Relaxed structures: amorphous SiO2/HfO2 with an oxide layer of 50% Mo and 50% V

Each slab has the added oxide between SiO2 below and HfO2 above. Learned potentials melted, quenched and relaxed it. DFT then relaxed only its middle, for up to 12 steps.

A slab (Hf24Mo4O118Si24V4), relaxed in r2SCAN:
174
Lattice="10.5 0 0 0 10.5 0 0 0 31" pbc="T T F"
O 2.688 8.373 5.499
O 5.634 8.903 5.538
O 8.114 7.74 5.596
O 8.917 5.226 5.831
O 0.233 7.231 5.82
O 9.83 2.774 6.043
O 7.098 3.295 6.247
O 2.514 5.866 6.168
Si 4.132 8.754 6.2
O 1.936 1.716 6.319
Si 9.237 6.753 6.258
Si 1.753 7.309 6.346
Si 7.04 8.724 6.342
O 4.581 2.198 6.508
Si 8.638 3.799 6.544
O 4.945 4.82 6.489
O 7.721 10.191 6.562
O 3.812 10.216 6.808
O 10.269 0.332 6.915
Si 0.407 1.832 6.87
Si 5.612 3.394 6.912
Si 3.354 1.25 7.02
Si 3.883 5.871 7.064
O 4.424 7.41 7.088
Si 8.854 0.055 7.674
O 9.16 6.843 7.881
O 6.888 8.104 7.864
O 1.863 7.658 7.965
O 8.757 3.938 8.171
O 0.353 2.418 8.409
O 8.46 1.379 8.524
O 5.71 3.415 8.517
O 3.043 1.366 8.588
O 3.432 5.638 8.619
Si 8.254 7.881 8.736
O 9.001 9.326 8.719
Si 9.342 2.672 9.002
Si 2.546 6.866 9.243
Si 5.278 3.538 10.032
Si 2.943 1.777 10.143
O 1.374 6.284 10.192
O 7.939 7.261 10.165
O 3.499 7.74 10.247
O 3.72 3.193 10.311
O 9.534 2.914 10.574
O 5.602 5.029 10.552
O 1.486 1.881 10.847
O 3.75 0.619 10.887
O 6.201 2.486 10.867
O 5.548 9.165 11.298
Si 0.357 2.81 11.542
Si 4.333 8.043 11.617
Si 0.854 5.848 11.659
O 9.779 6.169 11.735
Si 8.368 6.916 11.675
O 1.01 4.25 11.828
Si 4.615 10.365 11.996
Si 5.788 5.391 12.119
O 7.286 5.944 12.38
O 4.782 6.66 12.371
O 8.471 8.329 12.438
Si 6.168 2.429 12.49
O 3.623 9.177 12.611
O 5.323 1.06 12.88
O 10.313 2.2 12.938
O 5.604 3.944 12.924
O 1.639 6.607 12.86
O 7.659 2.238 13.045
O 9.039 0.038 13.643
Si 9.005 1.645 13.696
Si 9.116 8.949 13.765
O 0.061 8.351 14.072
V 1.391 7.243 14.553
O 2.557 8.21 14.896
O 8.157 8.466 15.01
O 2.257 5.595 15.195
O 8.949 2.093 15.266
O 5.396 9.306 15.252
O 0.781 0.036 15.954
O 1.55 3.117 16.066
O 6.248 6.863 16.101
Mo 6.676 8.613 16.069
O 6.552 2.691 16.188
O 0.445 6.979 16.299
O 7.45 0.049 16.386
Mo 2.412 4.473 16.546
V 8.001 1.552 16.669
O 4.164 3.921 16.873
O 4.072 6.489 17.537
Mo 0.491 0.18 17.596
O 9.502 1.248 17.671
O 4.581 1.433 17.71
Mo 5.477 2.839 17.681
O 9.618 8.953 17.654
V 0.286 7.765 17.786
V 5.618 6.618 17.871
O 1.659 5.075 18.046
O 6.441 8.464 17.968
O 6.391 5.073 18.121
O 1.61 8.873 18.051
O 1.706 1.33 18.159
O 7.185 1.932 18.278
O 0.234 7.036 19.431
O 5.568 3.198 19.637
O 5.553 6.915 19.741
O 0.413 10.378 19.848
O 0.449 3.321 19.949
O 2.939 3.361 19.974
O 8.069 6.844 19.963
O 8.195 10.333 20.011
O 5.725 10.399 19.964
O 8.109 3.42 20.147
Hf 1.693 5.016 20.134
O 2.765 6.88 20.075
O 2.93 10.36 20.111
Hf 6.963 5.099 20.2
Hf 6.876 8.685 20.177
Hf 6.986 1.536 20.302
Hf 1.669 1.639 20.275
Hf 1.744 8.693 20.272
Hf 9.483 6.9 21.433
Hf 4.298 3.337 21.463
Hf 9.606 3.385 21.477
O 5.466 5.075 21.533
O 0.21 5.262 21.504
Hf 4.25 6.853 21.459
Hf 4.374 10.378 21.491
Hf 9.589 10.351 21.466
O 0.242 8.554 21.627
O 5.477 8.55 21.646
O 0.232 1.581 21.733
O 5.502 1.683 21.73
O 8.247 1.585 21.934
O 2.971 1.654 21.932
O 2.95 5.081 21.901
O 8.21 5.186 21.944
O 2.984 8.605 21.949
O 8.186 8.609 21.895
O 4.111 3.375 23.594
O 9.363 3.367 23.597
O 4.118 6.867 23.594
O 9.366 6.87 23.594
O 4.116 10.365 23.597
O 9.365 10.367 23.596
O 1.587 3.368 23.792
O 6.837 3.369 23.791
O 1.593 6.87 23.786
O 6.841 6.87 23.794
O 1.59 10.369 23.792
O 6.84 10.368 23.788
Hf 2.703 1.619 24.081
Hf 7.954 1.619 24.08
Hf 2.705 5.12 24.078
Hf 7.953 5.119 24.08
Hf 2.709 8.62 24.08
Hf 7.958 8.619 24.081
Hf 0.117 3.367 25.18
Hf 5.366 3.369 25.178
Hf 0.123 6.869 25.176
Hf 5.371 6.868 25.18
Hf 0.121 10.366 25.18
Hf 5.373 10.367 25.178
O 4.077 1.624 25.549
O 1.266 1.617 25.607
O 6.516 1.617 25.603
O 9.325 1.619 25.553
O 1.267 5.119 25.602
O 4.074 5.122 25.555
O 6.515 5.117 25.605
O 9.326 5.122 25.551
O 1.273 8.617 25.603
O 4.082 8.618 25.554
O 6.523 8.62 25.606
O 9.332 8.62 25.554

A slab (Hf24Mo4O118Si24V4), relaxed in r2SCAN:
174
Lattice="10.5 0 0 0 10.5 0 0 0 31" pbc="T T F"
O 8.064 9.692 5.45
O 6.904 7.275 5.691
O 8.141 2.042 5.891
O 1.685 6.778 5.961
O 9.667 7.594 5.966
O 1.143 9.414 5.955
O 4.306 6.373 6.088
Si 8.178 8.204 6.155
O 1.596 1.596 6.269
O 2.412 4.269 6.329
Si 8.206 0.493 6.445
Si 0.683 7.931 6.489
O 10.346 3.455 6.644
Si 2.838 5.842 6.615
Si 5.647 7.048 6.744
Si 0.858 0.258 6.837
Si 1.409 3.101 6.902
O 9.749 0.4 6.959
Si 8.802 3.103 6.968
O 8.108 4.556 7.143
O 6.993 0.261 7.54
O 5.395 8.51 7.473
O 7.948 8.412 7.776
O 6.148 6.028 7.892
O 0.767 7.976 8.119
O 2.857 6.079 8.209
Si 6.639 9.309 8.208
O 8.52 2.298 8.364
O 1.36 10.481 8.36
O 1.627 2.932 8.489
Si 7.375 5.182 8.46
Si 0.899 9.18 9.21
O 6.852 3.969 9.394
O 8.33 6.001 9.454
Si 7.723 2.629 9.685
Si 2.598 6.905 9.662
O 6.31 9.39 9.743
O 6.582 1.555 9.942
O 4.05 2.202 9.868
Si 2.451 2.556 9.892
O 2.19 8.494 9.916
O 10.151 9.466 10.219
O 4.049 6.948 10.346
O 1.475 6.124 10.569
O 1.765 1.303 10.711
O 8.831 2.669 10.833
Si 5.305 1.935 10.878
O 2.428 3.817 10.886
Si 7.819 6.287 10.972
O 6.221 6.211 11.185
O 8.447 7.7 11.253
Si 6.312 9.846 11.301
Si 9.154 9.103 11.477
Si 1.515 4.906 11.649
Si 4.992 7.163 11.629
O 5.246 0.522 11.68
O 7.893 10.13 11.676
O 5.775 3.135 11.884
O 0.096 4.21 11.962
O 8.222 5.148 12.029
O 5.663 8.575 12.031
Si 9.63 2.944 12.209
Si 1.537 1.131 12.31
O 0.055 1.686 12.63
V 7.072 4.017 12.808
O 9.983 8.879 12.829
O 4.211 6.77 12.96
O 1.651 10.18 12.981
O 2.754 1.92 13.09
O 2.116 5.332 13.076
O 8.438 3.027 13.332
Si 0.806 9.021 13.734
Si 2.879 6.553 13.842
O 1.812 7.783 13.798
O 6.416 4.675 14.075
Mo 2.834 2.366 14.889
O 3.758 3.859 14.852
O 1.251 2.874 15.114
O 5.068 1.625 15.183
O 0.206 9.337 15.243
O 0.268 5.744 15.435
O 3.379 6.364 15.359
O 7.782 2.277 15.698
O 8.648 7.656 15.798
O 2.695 0.769 16.028
Mo 6.228 2.26 16.327
V 9.465 8.828 16.427
O 8.219 10.22 16.362
O 5.758 3.919 16.713
Hf 3.907 4.97 16.684
Mo 0.513 6.03 17.074
O 3.087 3.05 17.17
O 0.206 7.836 17.55
V 2.639 1.463 17.636
O 2.123 5.49 17.558
O 6.332 1.142 17.91
V 7.933 0.076 18.026
O 9.957 5.002 18.032
O 1.11 1.364 18.343
O 8.847 9.078 18.365
O 8.963 1.245 18.455
O 4.634 5.433 18.47
O 5.214 8.769 18.628
O 3.838 0.949 18.695
O 1.655 9.448 19.647
O 6.542 3.236 19.842
O 9.007 6.686 19.824
Hf 10.327 8.432 19.81
Hf 5.497 1.425 19.924
O 9.176 3.329 19.926
O 1.073 6.688 19.945
O 6.952 10.207 19.88
Hf 10.435 1.76 20.003
O 1.207 3.484 19.979
Hf 5.226 4.783 20.179
Hf 10.233 5.052 20.179
O 6.11 6.874 20.247
Mo 5.375 8.64 20.296
O 9.892 10.333 20.406
O 4.162 2.874 20.549
O 4.495 10.352 20.91
O 3.762 8.053 21.013
O 3.601 5.197 21.305
Hf 2.469 10.021 21.255
Hf 7.839 3.255 21.481
Hf 2.477 3.395 21.455
Hf 2.293 6.721 21.495
Hf 7.825 6.772 21.463
O 1.584 1.423 21.607
O 9.048 8.419 21.585
Hf 8.187 10.307 21.583
O 6.529 1.498 21.849
O 9.119 1.656 21.776
O 8.95 5.047 21.768
O 6.442 4.941 21.925
O 6.561 8.651 21.937
O 1.138 5.025 21.982
O 1.293 8.491 22.001
O 2.399 3.261 23.597
O 7.654 3.257 23.606
O 2.403 6.756 23.597
O 7.654 6.751 23.602
O 2.399 10.254 23.597
O 7.648 10.26 23.604
O 5.124 3.257 23.791
O 10.375 3.261 23.802
O 5.127 6.757 23.799
O 10.375 6.76 23.794
O 5.123 10.259 23.799
O 10.369 10.257 23.789
Hf 0.984 1.507 24.077
Hf 6.239 1.509 24.088
Hf 0.99 5.011 24.083
Hf 6.241 5.006 24.085
Hf 0.988 8.51 24.079
Hf 6.237 8.508 24.085
Hf 3.651 3.256 25.181
Hf 8.903 3.258 25.192
Hf 3.651 6.756 25.185
Hf 8.904 6.757 25.187
Hf 3.648 10.257 25.184
Hf 8.902 10.256 25.186
O 2.352 1.507 25.55
O 4.793 1.511 25.61
O 7.605 1.511 25.565
O 10.047 1.503 25.605
O 2.353 5.012 25.56
O 4.795 5.003 25.604
O 7.606 5.007 25.563
O 10.049 5.012 25.61
O 2.356 8.509 25.554
O 4.797 8.506 25.61
O 7.608 8.507 25.556
O 10.05 8.509 25.607

A slab (Hf24Mo4O118Si24V4), relaxed in r2SCAN:
174
Lattice="10.5 0 0 0 10.5 0 0 0 30" pbc="T T F"
O 3.106 8.949 5.011
O 0.48 10.253 5.04
O 5.95 8.423 5.162
O 4.925 0.256 5.492
O 8.492 9.428 5.599
O 8.967 1.576 5.741
Si 4.584 9.181 5.689
Si 1.683 9.349 5.734
O 7.892 6.78 5.837
Si 9.61 0.079 5.919
Si 7.364 8.308 6.007
O 0.907 7.991 6.128
O 6.48 2.259 6.255
O 8.209 4.13 6.431
O 10.202 5.732 6.55
Si 5.309 1.259 6.696
Si 8.014 2.541 6.663
Si 8.597 5.654 6.781
O 2.145 10.183 7.046
O 3.987 2.076 7.064
Si 0.682 6.831 7.206
O 4.511 8.769 7.283
O 10.131 0.107 7.476
O 2.105 6.207 7.578
O 7.072 8.589 7.59
Si 1.116 0.447 8.039
O 5.833 0.377 7.959
O 1.533 2.036 8.024
O 8.243 2.182 8.235
Si 5.747 9.278 8.229
Si 3.064 2.583 8.262
O 3.358 4.165 8.33
O 8.265 6.064 8.331
O 0.012 7.313 8.611
Si 2.675 5.5 8.897
O 4.069 6.396 9.101
Si 9.36 6.457 9.422
O 1.294 10.404 9.587
O 3.573 1.948 9.673
Si 7.585 2.225 9.711
O 10.091 5.051 9.719
O 5.498 8.633 9.693
O 6.063 2.866 9.761
Si 4.953 7.155 10.168
O 2.025 5.578 10.319
O 7.522 0.794 10.525
O 8.536 3.151 10.629
Si 4.759 2.435 10.662
O 6.132 6.234 10.765
O 8.63 6.982 10.77
Si 0.692 4.872 10.854
O 1.022 3.309 10.964
Si 1.558 10.233 11.183
O 3.862 7.477 11.384
O 5.217 1.212 11.6
O 4.157 3.593 11.645
Si 7.442 6.369 11.742
O 3.17 10.111 11.703
O 1.31 8.735 11.781
Si 6.752 0.878 11.988
O 0.909 0.969 12.001
Si 8.393 3.363 12.234
O 0.308 5.688 12.161
Si 0.809 2.537 12.37
O 7.863 4.912 12.387
V 3.131 8.538 12.473
O 7.367 2.201 12.755
O 6.751 10.023 12.828
O 9.851 3.032 12.911
O 6.983 7.411 12.882
Si 3.622 3.616 13.188
O 2.038 3.093 13.315
V 0.542 6.681 13.613
O 4.635 8.485 13.649
O 2.261 7.543 13.743
Si 6.335 8.687 13.664
O 9.76 7.554 13.839
O 3.728 5.058 13.877
O 4.465 2.478 14.021
O 0.184 10.148 14.36
O 0.559 5.458 14.765
Hf 3.845 6.744 15.094
O 6.76 8.807 15.183
O 0.553 2.217 15.588
Mo 0.71 0.402 15.778
O 5.65 6.597 15.775
O 2.484 0.182 15.882
Mo 4.661 2.361 15.883
Hf 1.396 4.022 15.949
O 8.563 1.104 16.255
O 5.944 3.363 16.32
O 2.735 5.714 16.388
O 3.154 3.059 16.504
O 4.901 0.762 16.574
O 3.354 8.125 16.605
O 8.264 6.849 16.681
Mo 6.818 7.645 16.838
O 0.622 7.253 16.963
O 0.217 9.967 17.214
O 0.533 4.298 17.531
V 2.057 7.025 17.554
O 7.238 9.426 17.566
Mo 7.916 0.605 17.749
Hf 3.376 9.954 17.727
O 6.904 1.857 18.419
O 6.132 7.036 18.411
O 2.162 8.508 18.805
O 4.958 9.893 18.822
O 2.166 0.579 18.896
O 9.255 0.49 19.011
O 1.977 6.017 19.032
O 9.219 3.064 19.111
O 9.263 8.365 19.168
O 5.461 4.526 19.33
Hf 0.316 9.541 19.336
O 2.497 3.411 19.376
O 9.121 5.541 19.373
Hf 0.341 4.336 19.523
Hf 7.568 4.103 19.573
V 3.951 3.997 20.091
Hf 5.657 6.651 20.48
Hf 9.044 7.115 20.63
Hf 2.22 1.568 20.665
Hf 9.087 1.69 20.727
Hf 2.191 7.15 20.747
O 4.164 7.969 20.735
O 6.948 8.121 20.711
Hf 5.621 9.803 20.665
O 0.492 2.75 20.818
O 0.505 8.15 20.889
O 0.469 0.273 21.028
O 7.393 0.251 21.102
O 4.131 2.743 21.097
O 7.611 2.982 21.076
O 3.768 5.457 21.086
O 0.567 5.614 21.142
O 7.343 5.605 21.075
O 3.836 0.193 21.195
O 2.165 1.488 22.794
O 5.666 1.488 22.797
O 9.166 1.489 22.797
O 2.167 6.74 22.803
O 5.666 6.736 22.8
O 9.17 6.74 22.8
O 2.17 4.213 22.992
O 5.668 4.21 22.994
O 9.169 4.213 22.997
O 2.169 9.461 22.995
O 5.67 9.46 22.991
O 9.168 9.461 22.994
Hf 0.418 0.076 23.278
Hf 3.92 0.074 23.277
Hf 7.42 0.076 23.28
Hf 0.419 5.328 23.285
Hf 3.919 5.327 23.282
Hf 7.419 5.325 23.282
Hf 2.169 2.738 24.38
Hf 5.668 2.737 24.383
Hf 9.169 2.738 24.383
Hf 2.168 7.99 24.387
Hf 5.668 7.989 24.384
Hf 9.168 7.989 24.384
O 3.918 1.442 24.748
O 0.418 1.443 24.75
O 7.419 1.442 24.754
O 0.421 3.883 24.807
O 3.918 3.884 24.807
O 7.417 3.883 24.809
O 0.417 6.694 24.758
O 3.92 6.693 24.756
O 7.419 6.693 24.753
O 0.418 9.137 24.807
O 3.92 9.135 24.808
O 7.417 9.134 24.808

A slab (Hf24Mo4O118Si24V4), relaxed in r2SCAN:
174
Lattice="10.5 0 0 0 10.5 0 0 0 31" pbc="T T F"
O 5.563 3.87 5.488
O 8.309 4.967 5.502
O 2.836 3.386 5.722
O 0.028 6.51 5.761
O 0.514 9.245 5.877
O 0.252 3.848 5.985
O 1.137 1.319 6.179
Si 7.028 4.199 6.189
Si 9.777 5.136 6.224
O 6.629 0.207 6.382
O 9.182 0.542 6.401
O 7.637 2.713 6.398
Si 4.324 3.213 6.364
O 4.456 1.588 6.492
Si 1.472 2.885 6.458
O 4.326 9.26 6.541
Si 0.607 7.782 6.591
Si 0.201 0.11 6.712
Si 5.103 0.162 6.934
Si 7.81 1.194 6.897
O 2.194 7.564 6.91
O 6.644 5.121 7.485
Si 3.623 8.075 7.48
O 4.559 6.758 7.694
O 4.365 4.037 7.786
O 9.522 5.233 7.811
O 10.154 7.907 7.915
O 1.792 2.909 8.05
Si 5.218 5.362 8.253
O 0.399 10.289 8.334
O 5.194 0.178 8.542
O 7.838 1.337 8.499
O 3.38 8.829 8.906
Si 10.381 8.952 9.147
Si 9.402 4.798 9.342
O 8.084 3.875 9.533
Si 1.562 3.227 9.595
Si 4.479 9.766 9.652
Si 7.915 2.274 9.785
O 0.089 3.819 9.76
O 5.416 5.432 9.868
O 2.542 4.415 10.118
O 9.101 9.294 10.111
O 0.842 8.084 10.158
O 9.51 6.093 10.307
O 5.527 8.739 10.328
O 1.692 1.987 10.635
O 6.537 2.11 10.61
O 9.138 1.734 10.689
O 3.922 0.277 10.765
Si 0.12 6.97 11.132
Si 5.344 5.489 11.502
Si 2.416 4.929 11.662
Si 8.891 9.133 11.743
O 1.225 6.02 11.814
Si 5.859 8.491 11.89
O 3.818 5.597 12.021
O 5.94 6.88 12.108
Si 6.408 2.566 12.16
O 6.048 4.165 12.177
O 9.767 7.84 12.212
O 7.352 9.001 12.165
Si 9.241 1.531 12.289
Si 1.695 2.119 12.273
Si 4.17 0.434 12.364
O 2.205 3.63 12.608
O 9.356 10.443 12.557
O 5.234 1.617 12.757
O 0.164 2.083 12.835
O 4.81 9.447 12.752
O 2.702 0.975 12.879
O 7.871 2.254 12.88
O 0.005 5.46 14.63
O 4.371 0.007 15.349
O 1.65 3.409 15.777
O 5.965 8.38 15.868
O 8.693 7.079 16.101
Mo 9.974 5.791 16.18
O 7.213 10.493 16.437
V 5.32 10.031 16.5
V 6.963 7.29 16.748
O 6.21 5.731 16.898
O 0.536 0.519 17.028
O 9.235 4.357 17.013
O 0.811 6.168 17.299
Mo 2.196 3.263 17.357
O 5.572 1.19 17.501
O 3.02 1.717 17.583
O 3.513 4.465 17.687
O 1.415 8.554 17.939
O 4.45 9.326 17.889
Mo 7.458 0.705 18.1
O 7.114 7.855 18.229
O 8.881 10.131 18.244
O 8.305 2.268 18.258
Mo 0.351 9.95 18.327
O 0.745 3.358 18.516
Hf 5.254 5.166 18.571
V 8.973 3.998 18.806
O 4.294 6.932 18.76
O 7.492 4.601 18.957
Hf 4.356 1.473 19.202
Hf 0.94 6.971 19.281
O 5.299 3.31 19.444
V 4.099 8.489 19.466
O 6.437 0.421 19.633
O 9.847 5.471 19.555
O 9.997 8.345 19.557
O 1.075 0.219 19.712
O 3.563 10.254 19.968
O 2.082 5.281 20.149
O 2.665 2.211 20.222
O 2.543 7.879 20.305
O 9.449 3.278 20.546
Hf 1.18 3.411 20.564
O 5.755 5.564 20.557
O 5.473 8.504 20.556
O 9.172 0.16 20.814
O 4.78 1.726 21.308
Hf 9.472 8.772 21.445
Hf 5.749 3.509 21.481
O 0.38 6.999 21.533
Hf 2.261 0.399 21.575
Hf 9.325 5.453 21.643
O 8.17 7.101 21.571
Hf 5.9 0.098 21.686
Hf 9.188 1.645 21.946
O 0.773 1.88 21.914
O 7.197 1.899 21.921
Hf 2.441 6.286 21.869
Hf 6.02 6.921 21.916
O 7.567 4.525 22.235
O 0.645 4.564 22.242
O 0.731 9.617 22.224
O 4.102 4.327 22.263
O 4.134 7.107 22.329
O 7.517 9.451 22.282
O 4.047 9.954 22.333
O 2.353 0.486 23.848
O 5.858 0.483 23.847
O 9.357 0.487 23.848
O 2.362 5.736 23.861
O 5.861 5.735 23.861
O 9.364 5.741 23.867
O 5.86 3.208 24.05
O 2.362 8.456 24.045
O 5.86 8.454 24.046
O 2.357 3.209 24.052
O 9.36 3.213 24.056
O 9.361 8.459 24.053
Hf 0.61 4.327 24.349
Hf 4.11 4.324 24.341
Hf 7.61 4.327 24.346
Hf 0.612 9.575 24.329
Hf 4.111 9.573 24.327
Hf 7.609 9.572 24.331
Hf 2.357 1.734 25.436
Hf 5.858 1.734 25.434
Hf 9.357 1.734 25.437
Hf 2.363 6.99 25.443
Hf 5.861 6.988 25.444
Hf 9.363 6.991 25.45
O 0.605 0.44 25.805
O 4.108 0.441 25.799
O 7.607 0.44 25.804
O 0.618 5.694 25.824
O 4.113 5.693 25.816
O 7.611 5.693 25.821
O 0.608 2.881 25.87
O 4.108 2.882 25.865
O 7.607 2.882 25.869
O 0.615 8.137 25.863
O 4.111 8.138 25.864
O 7.609 8.136 25.865

A slab (Hf24Mo4O118Si24V4), relaxed in r2SCAN:
174
Lattice="10.5 0 0 0 10.5 0 0 0 30" pbc="T T F"
O 8.124 0.929 5.039
O 9.106 3.44 5.24
O 7.974 6.078 5.183
O 0.269 1.223 5.311
O 7.489 8.835 5.256
O 5.513 0.102 5.352
Si 9.298 1.867 5.677
Si 7.098 10.354 5.701
O 2.879 0.58 5.851
O 4.642 2.486 5.944
Si 7.268 7.373 5.937
Si 8.251 4.642 5.962
O 5.643 7.14 5.976
O 1.047 9.253 6.116
Si 1.318 0.357 6.232
Si 4.408 0.924 6.236
O 6.774 4.021 6.161
O 4.247 4.987 6.198
O 2.831 7.26 6.295
Si 5.257 3.793 6.63
Si 4.265 6.544 6.619
Si 1.547 7.996 7.022
O 7.22 0.104 7.313
O 9.171 1.807 7.297
O 0.276 7.023 7.305
O 9.016 5.047 7.351
O 8.074 7.434 7.37
O 4.71 0.629 7.826
O 1.049 0.831 7.769
Si 9.333 6.546 7.925
O 5.75 8.758 8.129
O 5.366 3.629 8.243
O 4.401 6.579 8.241
Si 10.263 1.562 8.45
O 2.059 8.61 8.43
Si 6.03 10.327 8.366
O 2.837 3.448 8.803
O 0.238 2.96 9.098
Si 5.15 7.675 9.159
Si 4.299 3.823 9.47
O 9.43 6.505 9.53
O 9.665 0.607 9.631
O 6.438 0.251 9.822
Si 1.629 3.158 9.874
Si 2.516 8.453 9.952
O 6.285 7.079 10.105
O 4.119 8.439 10.127
O 3.958 5.232 10.292
O 1.995 7.025 10.49
O 4.831 2.942 10.732
O 2.013 9.725 10.741
O 1.992 1.863 10.757
O 1.513 4.448 10.844
O 9.889 8.729 10.772
Si 9.525 7.187 10.989
Si 9.61 10.305 11.047
Si 2.587 5.641 11.077
O 6.655 4.763 11.176
Si 6.77 0.579 11.358
Si 6.666 6.331 11.471
Si 1.794 0.532 11.638
O 7.085 2.136 11.572
O 8.147 10.328 11.727
Si 6.061 3.367 11.754
O 8.137 6.896 11.804
O 0.227 0.419 12.065
O 10.496 6.46 12.072
O 5.487 0.043 12.173
O 8.8 4.056 12.74
O 2.875 5.797 12.668
O 2.877 0.504 12.826
O 5.767 6.724 12.796
Si 4.359 0.111 13.338
O 5.721 3.564 13.3
Mo 9.673 5.34 13.386
O 4.259 9.018 13.855
O 0.701 4.585 14.134
V 2.431 4.916 14.147
O 3.213 3.47 14.196
Mo 5.598 7.852 14.276
O 6.99 8.75 14.409
O 4.854 1.015 14.522
O 8.676 6.093 14.522
Hf 5.095 2.945 15.066
O 2.939 5.789 15.451
O 5.262 7.173 15.869
O 6.683 2.165 16.169
O 5.092 4.463 16.396
O 0.308 5.823 16.446
O 3.619 2.172 16.474
O 8.777 0.525 16.837
Hf 4.165 5.922 17.254
Mo 7.31 1.081 17.438
O 2.918 10.089 17.351
O 10 8.095 17.512
O 6.135 10.182 17.509
V 0.614 6.791 17.639
O 2.41 7.218 17.594
Mo 3.656 1.152 17.857
O 9.947 3.548 18.175
O 2.706 4.603 18.279
O 5.135 1.943 18.764
O 4.7 7.715 18.764
O 7.579 2.339 18.864
Hf 2.903 8.726 18.938
O 2.482 1.83 18.975
O 0.281 0.303 19.079
O 4.979 5.3 19.083
O 7.803 7.838 19.143
O 0.326 5.787 19.174
Hf 9.623 9.14 19.244
O 7.908 10.387 19.302
Hf 6.235 9.116 19.425
O 8.03 4.866 19.52
O 1.016 8.354 19.518
O 4.3 10.193 19.453
V 9.723 4.119 19.618
Hf 6.191 3.764 19.661
V 2.625 4.003 19.834
O 1.103 3.368 20.282
O 4.006 3.23 20.516
Hf 0.774 1.275 20.661
O 9.451 2.645 20.691
Hf 4.6 6.571 20.728
Hf 4.504 1.213 20.835
Hf 7.943 1.287 20.798
Hf 7.964 6.582 20.776
O 2.949 7.751 20.8
Hf 0.867 6.853 20.889
O 9.582 7.882 20.946
O 6.15 7.774 21.017
O 2.625 5.32 21.083
O 6.304 2.484 21.162
O 6.171 10.46 21.186
O 9.647 0.103 21.32
O 2.601 0.447 21.276
O 6.196 5.207 21.283
O 9.753 5.39 21.331
O 0.926 1.221 22.932
O 4.426 1.228 22.929
O 7.926 1.228 22.931
O 0.93 6.471 22.936
O 4.427 6.479 22.933
O 7.926 6.48 22.936
O 0.928 3.945 23.126
O 4.427 3.953 23.129
O 7.93 3.954 23.124
O 0.927 9.195 23.117
O 4.428 9.202 23.131
O 7.926 9.202 23.129
Hf 2.677 5.066 23.419
Hf 6.178 5.071 23.414
Hf 9.68 5.069 23.418
Hf 2.676 10.315 23.41
Hf 6.176 10.319 23.416
Hf 9.678 10.317 23.411
Hf 0.926 2.477 24.517
Hf 4.426 2.48 24.515
Hf 7.927 2.484 24.513
Hf 0.927 7.732 24.515
Hf 4.426 7.73 24.52
Hf 7.926 7.734 24.52
O 2.675 1.185 24.882
O 6.174 1.19 24.885
O 9.676 1.187 24.884
O 2.675 3.627 24.947
O 6.179 3.631 24.939
O 9.677 3.63 24.944
O 2.679 6.438 24.89
O 6.175 6.439 24.888
O 9.677 6.44 24.889
O 2.672 8.88 24.941
O 6.177 8.882 24.948
O 9.68 8.882 24.94
